Relaxed structures from a DFT study of one Pt atom on free-standing monolayer 1H-WSe2 with one Se vacancy in the upper face

They can include metastable forms and reference structures, such as a clean host or a free molecule. Learned potentials proposed many of the starting structures, and made any amorphous part.

A slab (PtSe53W27), relaxed in r2SCAN+rVV10:
81
Lattice="14.8463 8.5715 0 -14.8463 8.5715 0 0 0 17" pbc="T T F"
Pt -0.001 15.136 6.146
Se -0.001 0.196 7.151
Se -1.839 14.177 7.307
Se 1.837 14.177 7.307
Se -1.681 2.866 7.441
Se 1.679 2.866 7.441
Se -11.54 8.611 7.408
Se 11.538 8.611 7.409
Se -0.001 11.406 7.448
Se -4.958 2.87 7.498
Se 4.956 2.869 7.497
Se -9.84 5.709 7.465
Se -6.585 5.715 7.519
Se -3.304 5.716 7.512
Se -0.001 5.723 7.487
Se 3.302 5.716 7.512
Se 6.582 5.715 7.519
Se 9.838 5.709 7.465
Se -8.242 8.576 7.505
Se -4.955 8.563 7.525
Se -1.658 8.562 7.509
Se 1.656 8.562 7.509
Se 4.953 8.563 7.525
Se 8.24 8.576 7.505
Se -6.61 11.422 7.512
Se -3.324 11.393 7.485
Se 3.322 11.392 7.486
Se 6.608 11.422 7.512
W -0.001 15.376 8.867
W -13.304 9.459 9.002
W 13.303 9.459 9.003
W -0.001 3.777 9.105
W -11.539 6.7 9.057
W 11.537 6.701 9.058
W -9.923 9.53 9.141
W 9.921 9.53 9.141
W -1.637 12.378 9.1
W 1.635 12.378 9.1
W -6.594 3.809 9.18
W -3.295 3.793 9.158
W 3.293 3.793 9.158
W 6.592 3.808 9.18
W -8.247 6.67 9.169
W -4.943 6.661 9.192
W -1.646 6.654 9.172
W 1.644 6.654 9.172
W 4.941 6.661 9.192
W 8.245 6.67 9.169
W -6.605 9.524 9.185
W -3.302 9.522 9.179
W -0.001 9.53 9.154
W 3.3 9.522 9.179
W 6.603 9.523 9.185
W -4.947 12.389 9.153
W 4.945 12.389 9.153
Se -1.551 14.423 10.627
Se 1.549 14.423 10.627
Se -1.592 2.737 10.749
Se 1.59 2.736 10.748
Se -11.678 8.565 10.732
Se 11.676 8.566 10.732
Se -9.95 5.744 10.793
Se -6.606 5.714 10.849
Se -3.281 5.686 10.843
Se -0.001 5.659 10.815
Se 3.279 5.686 10.843
Se 6.604 5.714 10.849
Se 9.948 5.744 10.794
Se -8.287 8.577 10.832
Se -1.639 8.571 10.833
Se 1.637 8.57 10.833
Se 8.285 8.577 10.832
Se -9.919 11.411 10.832
Se -6.588 11.44 10.838
Se 6.586 11.44 10.839
Se 9.917 11.412 10.833
Se -3.271 11.467 10.81
Se -0.001 11.467 10.791
Se 3.269 11.467 10.81
Se -4.949 8.575 10.854
Se 4.947 8.575 10.854

A slab (PtSe53W27), relaxed in r2SCAN+rVV10:
81
Lattice="14.8463 8.5715 0 -14.8463 8.5715 0 0 0 17" pbc="T T F"
Pt 0 17.132 5.679
Se -0.001 -0.001 7.881
Se -1.665 2.832 7.931
Se 1.662 2.832 7.931
Se -11.563 8.596 7.931
Se 11.561 8.596 7.931
Se -1.622 14.286 7.931
Se 1.62 14.286 7.931
Se -4.951 2.858 7.984
Se 4.949 2.858 7.984
Se -9.903 5.716 7.972
Se -6.6 5.715 7.989
Se -3.303 5.708 7.985
Se -0.001 5.71 7.972
Se 3.3 5.708 7.984
Se 6.598 5.715 7.989
Se 9.9 5.717 7.972
Se -8.253 8.576 7.985
Se -4.95 8.571 7.997
Se -1.651 8.57 7.989
Se 1.649 8.57 7.989
Se 4.948 8.571 7.997
Se 8.251 8.576 7.985
Se -6.598 11.429 7.989
Se -3.294 11.43 7.985
Se -0.001 11.427 7.984
Se 3.292 11.43 7.985
Se 6.596 11.429 7.989
W -1.578 0.91 9.552
W 1.576 0.91 9.552
W -3.286 3.79 9.639
W -0.001 3.764 9.6
W 3.283 3.79 9.639
W -11.587 6.689 9.6
W -8.259 6.672 9.647
W -1.65 6.655 9.647
W 1.648 6.655 9.646
W 8.257 6.671 9.647
W 11.585 6.689 9.601
W -9.923 9.521 9.639
W 9.92 9.521 9.639
W -4.941 12.387 9.647
W -1.642 12.403 9.639
W 1.639 12.403 9.639
W 4.938 12.387 9.647
W -0.001 15.321 9.552
W -6.599 3.809 9.653
W 6.596 3.809 9.653
W -4.948 6.66 9.657
W 4.945 6.66 9.657
W -6.606 9.525 9.657
W -3.296 9.529 9.657
W -0.001 9.525 9.653
W 3.293 9.529 9.657
W 6.604 9.525 9.657
Se -4.934 2.848 11.31
Se -1.6 2.77 11.267
Se 1.598 2.77 11.267
Se 4.932 2.848 11.31
Se -9.94 5.738 11.29
Se -6.609 5.715 11.317
Se -3.289 5.691 11.314
Se -0.001 5.667 11.29
Se 3.286 5.691 11.314
Se 6.606 5.715 11.317
Se 9.938 5.738 11.29
Se -11.649 8.571 11.267
Se -8.275 8.573 11.314
Se -4.95 8.571 11.321
Se -1.647 8.563 11.317
Se 1.645 8.563 11.317
Se 4.948 8.571 11.321
Se 8.272 8.573 11.314
Se 11.647 8.571 11.267
Se -6.594 11.436 11.317
Se -0.001 11.446 11.31
Se 6.592 11.436 11.317
Se -3.286 11.45 11.314
Se 3.284 11.45 11.314
Se -1.6 14.373 11.267
Se 1.598 14.373 11.267

A slab (PtSe53W27), relaxed in r2SCAN+rVV10:
81
Lattice="14.8463 8.5715 0 -14.8463 8.5715 0 0 0 17" pbc="T T F"
Pt -1.686 2.87 5.749
Se 0 0.001 7.674
Se -11.563 8.597 7.85
Se 1.622 14.289 7.847
Se -1.669 2.829 7.947
Se 1.657 2.836 7.85
Se -4.957 2.864 7.9
Se 4.951 2.861 7.899
Se -9.897 5.716 7.886
Se -6.598 5.716 7.919
Se -3.306 5.707 7.908
Se 0 5.71 7.89
Se 3.297 5.707 7.91
Se 6.597 5.718 7.911
Se 9.896 5.716 7.888
Se -8.253 8.577 7.904
Se -4.951 8.573 7.919
Se -1.653 8.566 7.916
Se 1.65 8.571 7.912
Se 4.948 8.572 7.918
Se 8.256 8.58 7.909
Se 11.574 8.601 7.86
Se -6.598 11.429 7.911
Se -3.294 11.43 7.904
Se -0.003 11.425 7.897
Se 3.291 11.431 7.904
Se 6.594 11.429 7.913
Se -1.626 14.291 7.853
W 0.002 15.373 9.449
W 1.533 0.886 9.45
W 0.034 3.788 9.536
W -11.582 6.687 9.512
W 11.575 6.688 9.519
W 13.327 9.412 9.476
W -3.332 3.807 9.576
W 3.288 3.78 9.558
W 6.595 3.811 9.573
W -1.648 6.647 9.571
W -8.264 6.673 9.568
W -4.943 6.667 9.584
W 1.641 6.658 9.571
W 4.945 6.662 9.579
W 8.26 6.67 9.568
W -9.923 9.529 9.555
W -6.608 9.525 9.579
W -3.299 9.532 9.579
W 0.001 9.528 9.573
W 3.295 9.531 9.578
W 6.602 9.525 9.579
W 9.927 9.534 9.56
W -4.939 12.391 9.566
W -1.636 12.402 9.554
W 1.631 12.404 9.553
W 4.936 12.392 9.567
W 8.246 12.376 9.579
Se 1.605 2.742 11.185
Se -1.597 2.753 11.156
Se 4.934 2.847 11.232
Se -9.944 5.741 11.211
Se -6.611 5.718 11.238
Se 0.003 5.677 11.228
Se 3.285 5.686 11.232
Se 6.606 5.717 11.238
Se 9.937 5.737 11.214
Se -11.667 8.574 11.167
Se -8.281 8.575 11.234
Se -4.952 8.578 11.245
Se -1.647 8.564 11.235
Se 1.646 8.568 11.238
Se 4.947 8.572 11.243
Se 8.278 8.574 11.232
Se 11.659 8.567 11.187
Se -6.594 11.438 11.236
Se -0.001 11.45 11.23
Se 6.584 11.436 11.239
Se -3.282 11.456 11.233
Se 3.278 11.457 11.231
Se -1.586 14.389 11.168
Se 1.585 14.389 11.168
Se -3.291 5.702 11.251
Se 9.895 11.416 11.251

A slab (PtSe53W27), relaxed in r2SCAN+rVV10:
81
Lattice="14.8463 8.5715 0 -14.8463 8.5715 0 0 0 17" pbc="T T F"
Pt -0.003 3.802 6.182
Se -0.002 17.098 7.196
Se -1.816 2.704 7.305
Se 1.813 2.705 7.304
Se -3.317 5.697 7.437
Se 3.316 5.697 7.437
Se -0.001 5.892 7.355
Se -11.535 8.527 7.4
Se 11.532 8.527 7.401
Se -1.628 14.253 7.421
Se 1.625 14.254 7.421
Se -6.609 5.692 7.481
Se 6.607 5.692 7.481
Se -8.244 8.547 7.475
Se 8.242 8.547 7.476
Se -4.953 8.557 7.491
Se -1.669 8.588 7.471
Se 1.667 8.589 7.471
Se 4.952 8.558 7.491
Se -9.857 11.402 7.451
Se -6.589 11.403 7.489
Se -3.298 11.415 7.485
Se -0.001 11.409 7.474
Se 3.296 11.415 7.485
Se 6.587 11.403 7.489
Se 9.855 11.402 7.452
Se -4.957 14.251 7.464
Se 4.955 14.251 7.464
W 0 3.741 8.948
W -13.309 9.406 8.964
W 13.307 9.405 8.965
W -0.001 15.355 9.003
W -3.31 3.773 9.08
W 3.308 3.773 9.079
W -8.262 6.646 9.142
W -4.947 6.636 9.136
W 4.945 6.637 9.136
W 8.26 6.646 9.143
W -1.673 6.651 9.1
W 1.671 6.651 9.1
W -9.923 9.499 9.112
W -0.001 9.508 9.14
W 9.92 9.499 9.113
W -8.244 12.355 9.145
W -1.635 12.379 9.134
W 1.633 12.38 9.134
W 8.242 12.355 9.145
W -3.272 15.222 9.086
W 3.27 15.222 9.086
W -6.608 9.5 9.155
W -3.302 9.516 9.155
W 3.3 9.516 9.156
W 6.605 9.5 9.155
W -4.941 12.366 9.151
W 4.939 12.366 9.151
Se -1.564 2.74 10.633
Se 1.562 2.74 10.633
Se -0.001 5.601 10.675
Se -11.684 8.56 10.72
Se 11.681 8.559 10.721
Se -1.58 14.373 10.738
Se 1.578 14.374 10.737
Se -6.602 5.693 10.806
Se -3.279 5.654 10.775
Se 3.277 5.654 10.775
Se 6.6 5.693 10.806
Se -4.951 8.54 10.814
Se -1.647 8.53 10.8
Se 1.645 8.531 10.8
Se 4.948 8.54 10.814
Se -8.289 8.553 10.804
Se 8.286 8.553 10.805
Se -9.929 11.397 10.783
Se -6.597 11.41 10.817
Se -3.281 11.434 10.816
Se -0.001 11.422 10.807
Se 3.279 11.434 10.816
Se 6.595 11.41 10.818
Se 9.927 11.397 10.783
Se -4.908 14.289 10.792
Se 4.906 14.29 10.792

A slab (PtSe53W27), relaxed in r2SCAN+rVV10:
81
Lattice="14.8463 8.5715 0 -14.8463 8.5715 0 0 0 17" pbc="T T F"
Se -0.001 -0.001 6.808
Se -4.952 2.858 6.832
Se -1.663 2.857 6.794
Se 1.66 2.857 6.794
Se 4.95 2.858 6.832
Se -9.901 5.716 6.832
Se -6.6 5.716 6.832
Se -3.303 5.715 6.83
Se -0.001 5.71 6.831
Se 3.301 5.715 6.83
Se 6.598 5.716 6.832
Se 9.899 5.716 6.832
Se -11.542 8.581 6.795
Se -8.246 8.574 6.83
Se -4.95 8.571 6.838
Se -1.651 8.57 6.832
Se 1.649 8.57 6.832
Se 4.947 8.572 6.837
Se 8.244 8.573 6.83
Se 11.54 8.581 6.794
Se -6.598 11.429 6.832
Se -3.3 11.425 6.83
Se -0.001 11.425 6.831
Se 3.298 11.425 6.83
Se 6.596 11.429 6.832
Se -1.645 14.275 6.795
Se 1.643 14.275 6.794
W 1.66 0.959 8.45
W -0.001 15.225 8.45
W -1.662 0.958 8.45
W -6.603 3.811 8.498
W -3.293 3.807 8.491
W -0.001 3.783 8.478
W 3.291 3.807 8.49
W 6.6 3.811 8.498
W -11.571 6.68 8.478
W -8.25 6.671 8.496
W -4.95 6.664 8.501
W -1.654 6.663 8.496
W 1.651 6.663 8.496
W 4.948 6.664 8.5
W 8.248 6.671 8.496
W 11.569 6.68 8.478
W -9.904 9.519 8.491
W -6.602 9.526 8.501
W -3.297 9.525 8.5
W -0.001 9.52 8.498
W 3.295 9.525 8.5
W 6.599 9.526 8.5
W 9.902 9.519 8.491
W -4.946 12.38 8.496
W -1.652 12.388 8.49
W 1.65 12.388 8.49
W 4.944 12.38 8.496
Se -1.632 2.823 10.145
Se 1.629 2.824 10.145
Se -9.916 5.724 10.149
Se -0.001 5.694 10.149
Se 9.914 5.724 10.149
Se -11.587 8.571 10.145
Se 11.584 8.571 10.145
Se -1.632 14.318 10.145
Se 1.63 14.319 10.145
Pt -0.001 -0.001 10.206
Se -4.946 2.855 10.156
Se 4.944 2.855 10.156
Se -6.604 5.715 10.165
Se -3.298 5.706 10.163
Se 3.295 5.706 10.163
Se 6.602 5.715 10.165
Se -8.257 8.573 10.163
Se -4.95 8.571 10.165
Se -1.649 8.567 10.165
Se 1.647 8.567 10.165
Se 4.947 8.571 10.165
Se 8.255 8.573 10.163
Se -6.597 11.432 10.165
Se -3.295 11.435 10.163
Se -0.001 11.433 10.156
Se 3.292 11.435 10.163
Se 6.594 11.432 10.165

A slab (PtSe53W27), relaxed in r2SCAN+rVV10:
81
Lattice="14.8463 8.5715 0 -14.8463 8.5715 0 0 0 17" pbc="T T F"
Se -2.147 13.772 6.497
Se 0.256 0.404 6.58
Se 11.379 8.673 6.732
Se -1.656 3.058 6.848
Se 9.621 5.576 6.902
Se -4.976 2.909 7.03
Se 1.758 2.938 7.042
Se 8.172 8.557 7.035
Se 0.033 11.394 7.035
Se 1.756 14.314 7.031
Se -9.828 5.708 7.109
Se -6.593 5.722 7.134
Se 3.306 5.735 7.132
Se 6.512 5.688 7.126
Se -3.314 5.766 7.096
Se 0.024 5.777 7.076
Se -4.988 8.532 7.148
Se -11.44 8.599 7.075
Se -1.656 8.568 7.113
Se 1.667 8.575 7.111
Se 4.934 8.568 7.122
Se -3.434 11.262 7.054
Se -9.889 11.427 7.148
Se -6.684 11.351 7.127
Se 3.325 11.43 7.108
Se 6.598 11.429 7.112
Se -8.241 8.557 7.164
Pt -1.372 15.88 7.197
W -1.517 1.133 8.336
W -3.513 15.061 8.402
W -13.206 9.514 8.609
W 9.891 9.522 8.612
W -1.706 12.299 8.584
W -3.261 3.8 8.679
W 0.016 3.803 8.656
W 8.219 6.643 8.714
W -5.019 12.358 8.711
W 1.645 12.426 8.714
W 0.405 15.547 8.665
W -6.581 3.801 8.765
W 3.318 3.829 8.799
W 6.577 3.798 8.814
W -4.948 6.647 8.811
W -11.477 6.674 8.753
W -8.228 6.652 8.821
W -1.641 6.663 8.765
W 1.653 6.678 8.786
W 4.925 6.68 8.81
W -9.889 9.532 8.82
W -6.61 9.492 8.834
W -3.327 9.477 8.794
W 0.01 9.535 8.753
W 3.301 9.532 8.785
W 6.6 9.514 8.764
W 4.964 12.391 8.784
Se 11.735 8.496 9.982
Se -1.569 14.397 9.996
Se -1.581 2.72 10.266
Se 9.966 11.354 10.349
Se -0.055 11.498 10.345
Se -4.919 14.293 10.338
Se 1.591 2.77 10.354
Se -3.264 5.648 10.419
Se -0.001 5.656 10.402
Se 6.611 5.735 10.449
Se -11.649 8.585 10.402
Se -1.628 8.568 10.439
Se 1.638 8.593 10.446
Se 8.329 8.569 10.36
Se 6.62 11.413 10.437
Se -3.293 11.467 10.363
Se 3.264 11.463 10.416
Se 1.679 14.339 10.442
Se 4.935 2.864 10.494
Se -9.886 5.709 10.469
Se -6.575 5.669 10.475
Se 3.277 5.721 10.479
Se -4.941 8.544 10.495
Se -8.263 8.553 10.502
Se 4.958 8.596 10.461
Se -6.592 11.431 10.463

A slab (PtSe53W27), relaxed in r2SCAN+rVV10:
81
Lattice="14.8463 8.5715 0 -14.8463 8.5715 0 0 0 17" pbc="T T F"
Se -14.293 8.251 6.33
Se -11.317 8.52 6.949
Se 1.808 14.111 6.948
Se 1.618 2.841 7.066
Se -1.657 3.03 7.148
Se -9.735 5.62 7.073
Se -8.154 8.541 7.137
Se 11.39 8.49 7.146
Se -9.894 11.409 7.123
Se 0.018 11.433 7.123
Se 3.371 11.361 7.137
Se -1.652 14.319 7.065
Se -6.498 5.662 7.209
Se 3.273 5.684 7.17
Se 6.546 5.661 7.192
Se 9.835 5.688 7.192
Se -0.009 5.78 7.192
Se -3.283 5.89 7.151
Se 4.92 8.522 7.206
Se 8.102 8.468 7.151
Se -4.921 8.62 7.206
Se -1.63 8.642 7.192
Se 1.65 8.576 7.176
Se -6.603 11.424 7.175
Se 6.693 11.367 7.209
Se -3.287 11.465 7.17
Se -4.797 2.769 7.402
Pt 13.787 9.178 7.909
W -13.168 9.224 8.432
W 0.274 15.362 8.432
W -11.445 6.607 8.625
W 3.27 3.722 8.774
W 0.011 3.837 8.817
W -8.186 6.638 8.808
W 1.65 6.676 8.845
W -9.854 9.486 8.755
W -6.591 9.537 8.848
W 3.29 9.509 8.848
W 0.026 9.578 8.839
W -8.283 12.33 8.839
W 5.003 12.341 8.808
W -4.958 12.375 8.845
W -1.589 12.449 8.774
W 1.703 12.361 8.755
W -3.318 15.215 8.816
W -6.558 3.785 8.911
W 4.904 6.607 8.863
W 8.161 6.616 8.881
W -4.918 6.73 8.89
W -1.65 6.766 8.881
W 6.557 9.465 8.891
W -3.27 9.591 8.863
W -3.208 4.194 8.954
W 9.608 9.252 8.954
W 11.943 10.246 9.05
Se 1.566 2.538 10.285
Se -11.631 8.484 10.283
Se 1.683 14.401 10.284
Se -1.416 14.517 10.285
Se -9.896 5.713 10.416
Se 3.246 5.603 10.493
Se 6.526 5.623 10.535
Se -6.583 5.722 10.534
Se 0.025 5.738 10.502
Se -8.263 8.545 10.476
Se 4.876 8.52 10.534
Se 1.644 8.586 10.518
Se -4.942 8.658 10.534
Se -1.608 8.679 10.535
Se -9.959 11.344 10.467
Se -6.615 11.425 10.517
Se 6.599 11.411 10.534
Se -3.23 11.529 10.493
Se 0.041 11.523 10.467
Se 3.314 11.453 10.476
Se -4.957 14.252 10.501
Se -4.881 2.817 10.556
Se -1.608 3.072 10.651
Se -3.289 5.954 10.67
Se 8.044 8.441 10.67
Se 11.38 8.427 10.652

A slab (PtSe53W27), relaxed in r2SCAN+rVV10:
81
Lattice="14.8463 8.5715 0 -14.8463 8.5715 0 0 0 17" pbc="T T F"
Se 0.1 0.344 6.552
Se -2.035 13.949 6.605
Se 1.67 3.167 6.776
Se -1.687 3.025 6.865
Se 9.644 5.588 6.875
Se 11.525 8.549 6.898
Se -3.453 11.306 6.948
Se 0.012 11.386 6.913
Se 1.847 14.192 6.869
Se 5.143 14.169 6.931
Se -3.33 5.74 7.028
Se 6.519 5.681 7.027
Se 3.312 5.798 7.001
Se -0.027 5.863 6.959
Se -11.607 8.507 7.009
Se -8.301 8.522 7.048
Se -5.022 8.525 7.038
Se 8.245 8.531 7.004
Se -1.703 8.593 7.004
Se 1.666 8.607 6.998
Se 4.975 8.568 7.022
Se -6.709 11.343 7.029
Se -9.944 11.394 7.013
Se 3.379 11.39 6.998
Se 6.665 11.368 7.037
Se 9.913 11.41 7.014
Se -6.56 5.68 7.056
Pt -1.185 15.883 7.886
W 1.532 1.387 8.435
W 1.218 16.021 8.438
W -1.419 1.228 8.504
W -1.718 12.244 8.506
W -3.575 15.054 8.49
W -0.013 3.932 8.571
W 3.268 3.872 8.639
W -0.014 9.546 8.642
W 9.916 9.496 8.647
W -5.051 12.343 8.639
W 1.652 12.329 8.59
W 3.572 14.988 8.638
W -3.27 3.806 8.667
W 6.521 3.773 8.695
W -8.227 6.608 8.719
W 8.198 6.616 8.669
W -4.954 6.654 8.724
W -1.67 6.708 8.67
W 1.64 6.717 8.66
W 4.93 6.687 8.702
W -9.972 9.492 8.679
W -6.664 9.464 8.718
W -3.378 9.495 8.685
W 3.329 9.521 8.68
W 6.631 9.475 8.7
W 5.03 12.346 8.691
W 8.295 12.34 8.71
Se -1.576 14.353 9.811
Se -11.863 8.529 10.149
Se 11.723 8.537 10.123
Se 1.646 14.295 10.219
Se 4.851 2.824 10.341
Se -1.553 2.877 10.32
Se 1.568 2.957 10.313
Se 3.267 5.744 10.343
Se -0.014 5.772 10.314
Se 8.308 8.525 10.342
Se -1.668 8.608 10.33
Se 1.634 8.611 10.328
Se -3.335 11.44 10.286
Se 3.291 11.437 10.313
Se 9.962 11.363 10.344
Se -0.039 11.473 10.256
Se -5.012 14.229 10.34
Se -6.566 5.67 10.391
Se -3.276 5.7 10.356
Se 6.556 5.688 10.36
Se -8.346 8.538 10.374
Se -4.989 8.557 10.392
Se 4.956 8.576 10.375
Se -6.663 11.393 10.351
Se 6.65 11.367 10.372
Se 5.055 14.189 10.448

A slab (PtSe53W27), relaxed in r2SCAN+rVV10:
81
Lattice="14.8463 8.5715 0 -14.8463 8.5715 0 0 0 17" pbc="T T F"
Se -3.278 5.896 6.743
Se 8.101 8.461 6.743
Se 1.707 2.897 6.77
Se -1.585 3.038 6.764
Se 6.564 5.649 6.837
Se 3.32 5.713 6.834
Se 0.04 5.797 6.819
Se 11.422 8.423 6.765
Se -8.225 8.532 6.841
Se -11.509 8.554 6.793
Se -1.611 8.632 6.837
Se 1.682 8.596 6.836
Se -9.878 11.387 6.832
Se -6.604 11.387 6.836
Se -3.289 11.41 6.833
Se 0.046 11.431 6.831
Se 3.345 11.427 6.842
Se -5.001 14.208 6.819
Se -1.656 14.215 6.77
Se 1.683 14.261 6.793
Se -4.799 2.77 6.9
Se -9.866 5.695 6.857
Se -6.549 5.676 6.855
Se -4.947 8.592 6.854
Se 4.931 8.559 6.854
Se 6.655 11.404 6.855
Se -0.088 0.05 7.005
W 1.714 1.003 8.419
W -2.833 1.635 8.44
W -0.011 15.157 8.419
W -6.522 3.764 8.505
W 3.325 3.791 8.487
W 0.132 3.887 8.462
W -3.16 4.16 8.476
W -8.205 6.641 8.515
W 4.949 6.642 8.513
W 8.197 6.61 8.502
W -11.55 6.668 8.495
W -4.912 6.688 8.515
W -1.627 6.738 8.502
W 1.68 6.696 8.501
W 9.662 9.227 8.475
W -9.883 9.48 8.5
W -6.604 9.508 8.518
W -3.278 9.535 8.513
W 0.042 9.55 8.507
W 3.309 9.536 8.518
W 6.597 9.481 8.515
W -8.25 12.331 8.507
W -4.96 12.339 8.501
W -1.621 12.366 8.487
W 1.694 12.389 8.5
W 4.992 12.356 8.515
W -3.302 15.083 8.462
Pt -0.735 0.423 9.311
Se -4.749 2.741 10.044
Se -11.599 8.566 10.149
Se 1.627 14.333 10.149
Se 1.678 2.83 10.157
Se -1.517 2.944 10.193
Se 6.573 5.649 10.18
Se -9.888 5.708 10.161
Se -6.545 5.667 10.173
Se 3.307 5.692 10.169
Se 0.043 5.758 10.159
Se 11.538 8.411 10.194
Se -8.246 8.537 10.186
Se -4.941 8.591 10.18
Se -1.607 8.624 10.18
Se 1.672 8.585 10.185
Se 4.934 8.554 10.181
Se -9.896 11.383 10.167
Se -6.599 11.401 10.185
Se -3.277 11.432 10.169
Se 0.039 11.449 10.167
Se 3.329 11.444 10.186
Se 6.665 11.405 10.173
Se -4.967 14.225 10.159
Se -1.612 14.273 10.156
Se -3.252 5.863 10.258
Se 8.142 8.455 10.258
